Relaxed structures: Fmmm Cs2P3(001) on P63/mmc MoTe2(0001)

3 cells of Cs2P3(001) on 13 of MoTe2(0001), with [100] along [5-4-10]; the film is strained by +4.8% and −4.2% in the plane and +0.2% along its normal. The learned potential PET-MAD placed the film on the substrate, for up to three pairs of terminations. DFT then relaxed up to 6 Å on each side of the interface, with the rest of the substrate held and the rest of the film rigid, and the same atoms of each slab alone.

The interface (36 Cs, 52 Mo, 54 P and 104 Te atoms), relaxed in r2SCAN+rVV10:
246
Lattice="-1.7729 9.2123 0 -14.1833 -6.1415 0 0 0 64" pbc="T T F"
Te -12.415 -5.118 6.751
Te -14.188 -2.047 6.751
Te -10.642 -2.047 6.751
Te -7.097 -2.047 6.751
Te -12.415 1.024 6.751
Te -8.87 1.024 6.751
Te -5.324 1.024 6.751
Te -1.778 1.024 6.751
Te -10.642 4.094 6.751
Te -7.097 4.094 6.751
Te -3.551 4.094 6.751
Te -5.324 7.165 6.751
Te -1.778 7.165 6.751
Mo -14.19 -4.094 8.541
Mo -10.644 -4.094 8.541
Mo -12.417 -1.023 8.541
Mo -8.871 -1.023 8.541
Mo -5.326 -1.023 8.541
Mo -14.19 2.048 8.541
Mo -10.644 2.048 8.541
Mo -7.099 2.048 8.541
Mo -3.553 2.048 8.541
Mo -8.871 5.119 8.541
Mo -5.326 5.119 8.541
Mo -1.78 5.119 8.541
Mo -3.553 8.189 8.541
Te -12.416 -5.118 10.335
Te -14.189 -2.047 10.335
Te -10.643 -2.047 10.335
Te -7.098 -2.047 10.335
Te -12.416 1.023 10.335
Te -8.87 1.023 10.335
Te -5.325 1.023 10.335
Te -1.779 1.023 10.335
Te -10.643 4.094 10.335
Te -7.098 4.094 10.335
Te -3.552 4.094 10.335
Te -5.325 7.165 10.335
Te -1.779 7.165 10.335
Te -14.183 -4.094 13.812
Te -10.637 -4.094 13.812
Te -12.41 -1.024 13.812
Te -8.865 -1.024 13.812
Te -5.319 -1.024 13.812
Te -14.183 2.047 13.812
Te -10.637 2.047 13.812
Te -7.092 2.047 13.812
Te -3.546 2.047 13.812
Te -8.865 5.118 13.812
Te -5.319 5.118 13.812
Te -1.773 5.118 13.812
Te -3.546 8.189 13.812
Mo -12.41 -5.118 15.608
Mo -14.183 -2.047 15.608
Mo -10.637 -2.047 15.608
Mo -7.092 -2.047 15.608
Mo -12.41 1.024 15.608
Mo -8.865 1.024 15.608
Mo -5.319 1.024 15.608
Mo -1.773 1.024 15.608
Mo -10.637 4.094 15.608
Mo -7.092 4.094 15.608
Mo -3.546 4.094 15.608
Mo -5.319 7.165 15.608
Mo -1.773 7.165 15.608
Te -14.183 -4.094 17.403
Te -10.637 -4.094 17.403
Te -12.41 -1.024 17.403
Te -8.865 -1.024 17.403
Te -5.319 -1.024 17.403
Te -14.183 2.047 17.403
Te -10.637 2.047 17.403
Te -7.092 2.047 17.403
Te -3.546 2.047 17.403
Te -8.865 5.118 17.403
Te -5.319 5.118 17.403
Te -1.773 5.118 17.403
Te -3.546 8.189 17.403
Te -12.41 -5.118 20.932
Te -14.183 -2.047 20.932
Te -10.637 -2.047 20.932
Te -7.092 -2.047 20.932
Te -12.41 1.024 20.932
Te -8.865 1.024 20.932
Te -5.319 1.024 20.932
Te -1.773 1.024 20.932
Te -10.637 4.094 20.932
Te -7.092 4.094 20.932
Te -3.546 4.094 20.932
Te -5.319 7.165 20.932
Te -1.773 7.165 20.932
Mo -14.183 -4.094 22.728
Mo -10.637 -4.094 22.728
Mo -12.41 -1.024 22.728
Mo -8.865 -1.024 22.728
Mo -5.319 -1.024 22.728
Mo -14.183 2.047 22.728
Mo -10.637 2.047 22.728
Mo -7.092 2.047 22.728
Mo -3.546 2.047 22.728
Mo -8.865 5.118 22.728
Mo -5.319 5.118 22.728
Mo -1.773 5.118 22.728
Mo -3.546 8.189 22.728
Te -12.41 -5.118 24.523
Te -14.183 -2.047 24.523
Te -10.637 -2.047 24.523
Te -7.092 -2.047 24.523
Te -12.41 1.024 24.523
Te -8.865 1.024 24.523
Te -5.319 1.024 24.523
Te -1.773 1.024 24.523
Te -10.637 4.094 24.523
Te -7.092 4.094 24.523
Te -3.546 4.094 24.523
Te -5.319 7.165 24.523
Te -1.773 7.165 24.523
Te -14.189 -4.104 28.005
Te -10.649 -4.103 27.974
Te -12.414 -1.035 27.998
Te -8.866 -1.03 27.988
Te -5.316 -1.027 28
Te -14.192 2.033 28.004
Te -10.64 2.031 27.988
Te -7.089 2.038 27.991
Te -3.55 2.042 28.014
Te -8.865 5.112 27.995
Te -5.317 5.118 28.007
Te -1.78 5.116 27.998
Te -3.548 8.181 28.014
Mo -12.397 -5.127 29.789
Mo -10.63 -2.069 29.784
Mo -14.199 -2.047 29.792
Mo -7.098 -2.04 29.787
Mo -12.413 1.015 29.79
Mo -8.859 1.013 29.786
Mo -5.335 1.014 29.801
Mo -1.775 1.013 29.805
Mo -10.665 4.088 29.77
Mo -7.089 4.076 29.789
Mo -3.542 4.099 29.802
Mo -5.327 7.165 29.807
Mo -1.776 7.15 29.809
Te -8.891 5.105 31.533
Te -14.166 -4.096 31.562
Te -10.635 -4.105 31.584
Te -12.406 -1.046 31.558
Te -8.871 -1.03 31.579
Te -5.332 -1.031 31.591
Te -14.18 2.041 31.583
Te -10.63 2.049 31.554
Te -7.102 2.04 31.589
Te -3.562 2.045 31.573
Te -5.324 5.11 31.581
Te -1.772 5.107 31.602
Te -3.548 8.18 31.596
Cs -12.017 0.8 34.92
Cs -1.715 1.502 34.924
Cs -7.489 5.638 34.951
P -13.91 -1.938 36.493
P -3.824 -0.945 36.515
P -9.745 3.186 36.49
P -13.685 -3.775 37.583
P -14.139 -0.106 37.594
P -4.038 0.905 37.583
P -9.56 1.343 37.574
P -9.945 5.022 37.583
P -5.357 6.44 37.616
Cs -10.993 -1.762 38.546
Cs -6.742 -1.093 38.563
Cs -12.641 3.011 38.597
Cs -6.861 3.335 38.601
Cs -2.608 4.009 38.593
Cs -2.714 8.473 38.626
P -13.68 -3.79 39.721
P -14.085 -0.09 39.728
P -4.05 0.926 39.721
P -9.575 1.325 39.714
P -9.935 5.03 39.722
P -5.428 6.432 39.748
P -13.893 -1.943 40.819
P -3.846 -0.919 40.819
P -9.756 3.175 40.819
Cs -10.939 -3.987 42.348
Cs -6.802 1.131 42.348
Cs -2.666 6.249 42.348
Cs -11.819 0.616 42.473
Cs -1.773 1.64 42.473
Cs -7.682 5.734 42.473
P -8.865 -1.426 44.001
P -14.775 2.668 44.001
P -4.728 3.692 44.001
P -13.283 -4.717 45.087
P -8.581 -3.255 45.087
P -9.146 0.401 45.087
P -14.491 0.839 45.087
P -4.445 1.863 45.087
P -5.009 5.519 45.087
Cs -11.76 -1.701 46.158
Cs -5.978 -1.153 46.158
Cs -1.713 -0.677 46.158
Cs -11.888 2.942 46.158
Cs -7.623 3.417 46.158
Cs -1.841 3.965 46.158
P -13.279 -4.721 47.231
P -8.585 -3.259 47.232
P -9.142 0.397 47.231
P -14.495 0.836 47.232
P -4.449 1.859 47.232
P -5.005 5.515 47.231
P -8.869 -1.431 48.318
P -14.779 2.664 48.318
P -4.732 3.687 48.318
Cs -11.826 0.619 49.846
Cs -1.779 1.643 49.846
Cs -7.689 5.737 49.846
Cs -10.933 -3.99 49.971
Cs -6.796 1.128 49.971
Cs -2.659 6.246 49.971
P -13.888 -1.938 51.499
P -3.842 -0.915 51.499
P -9.751 3.18 51.499
P -13.663 -3.783 52.585
P -14.117 -0.1 52.591
P -4.071 0.924 52.591
P -9.527 1.335 52.585
P -9.981 5.018 52.591
P -5.39 6.453 52.585
Cs -10.988 -1.747 53.672
Cs -6.747 -1.107 53.681
Cs -12.657 2.987 53.681
Cs -6.851 3.371 53.672
Cs -2.61 4.011 53.681
Cs -2.714 8.489 53.672
P -13.659 -3.775 54.724
P -14.11 -0.115 54.731
P -4.063 0.909 54.731
P -9.522 1.343 54.724
P -9.973 5.003 54.731
P -5.385 6.461 54.724
P -13.89 -1.948 55.804
P -3.844 -0.924 55.804
P -9.753 3.17 55.804
Cs -11.789 0.591 57.271
Cs -1.743 1.615 57.271
Cs -7.652 5.709 57.271

The strained slab of Fmmm Cs2P3(001) alone (36 Cs and 54 P atoms), relaxed in r2SCAN+rVV10:
90
Lattice="-1.7729 9.2123 0 -14.1833 -6.1415 0 0 0 35.84" pbc="T T F"
Cs -11.813 0.589 6.897
Cs -1.774 1.616 6.896
Cs -7.669 5.701 6.895
P -13.902 -1.954 8.26
P -3.855 -0.931 8.26
P -9.762 3.163 8.26
P -13.636 -3.792 9.35
P -14.161 -0.111 9.345
P -4.115 0.911 9.345
P -10.02 5.006 9.343
P -9.495 1.325 9.351
P -5.361 6.444 9.352
Cs -11.02 -1.772 10.423
Cs -6.736 -1.106 10.42
Cs -12.644 2.989 10.418
Cs -6.882 3.346 10.428
Cs -2.598 4.012 10.42
Cs -2.746 8.465 10.423
P -13.724 -3.799 11.5
P -14.08 -0.099 11.495
P -4.036 0.924 11.495
P -9.59 1.318 11.501
P -9.945 5.018 11.494
P -5.449 6.436 11.501
P -13.902 -1.948 12.584
P -3.856 -0.924 12.584
P -9.766 3.17 12.584
Cs -10.949 -3.992 14.113
Cs -6.812 1.126 14.113
Cs -2.675 6.244 14.113
Cs -11.829 0.611 14.238
Cs -1.782 1.635 14.238
Cs -7.692 5.729 14.238
P -8.875 -1.432 15.766
P -14.784 2.663 15.766
P -4.738 3.686 15.766
P -13.293 -4.722 16.852
P -8.591 -3.26 16.852
P -9.156 0.396 16.852
P -14.501 0.834 16.852
P -4.454 1.858 16.852
P -5.019 5.514 16.852
Cs -11.77 -1.706 17.923
Cs -5.988 -1.158 17.924
Cs -1.723 -0.682 17.923
Cs -11.898 2.936 17.924
Cs -7.633 3.412 17.923
Cs -1.851 3.96 17.924
P -13.289 -4.726 18.997
P -8.595 -3.264 18.997
P -9.152 0.392 18.997
P -14.505 0.831 18.997
P -4.458 1.854 18.997
P -5.015 5.51 18.997
P -8.879 -1.436 20.083
P -14.789 2.658 20.083
P -4.742 3.682 20.083
Cs -11.835 0.614 21.611
Cs -1.789 1.638 21.611
Cs -7.699 5.732 21.611
Cs -10.942 -3.995 21.736
Cs -6.806 1.123 21.736
Cs -2.669 6.241 21.736
P -13.898 -1.943 23.264
P -3.851 -0.92 23.264
P -9.761 3.175 23.264
P -13.673 -3.788 24.35
P -9.536 1.33 24.35
P -5.399 6.448 24.35
P -14.127 -0.105 24.357
P -4.081 0.918 24.357
P -9.99 5.013 24.357
Cs -10.998 -1.752 25.437
Cs -6.757 -1.113 25.447
Cs -12.666 2.982 25.447
Cs -6.861 3.366 25.437
Cs -2.62 4.005 25.447
Cs -2.724 8.484 25.437
P -13.669 -3.78 26.489
P -14.12 -0.12 26.496
P -4.073 0.904 26.496
P -9.532 1.338 26.489
P -9.983 4.998 26.496
P -5.395 6.456 26.489
P -13.9 -1.953 27.57
P -3.853 -0.929 27.57
P -9.763 3.165 27.57
Cs -11.799 0.586 29.036
Cs -1.752 1.61 29.036
Cs -7.662 5.704 29.036
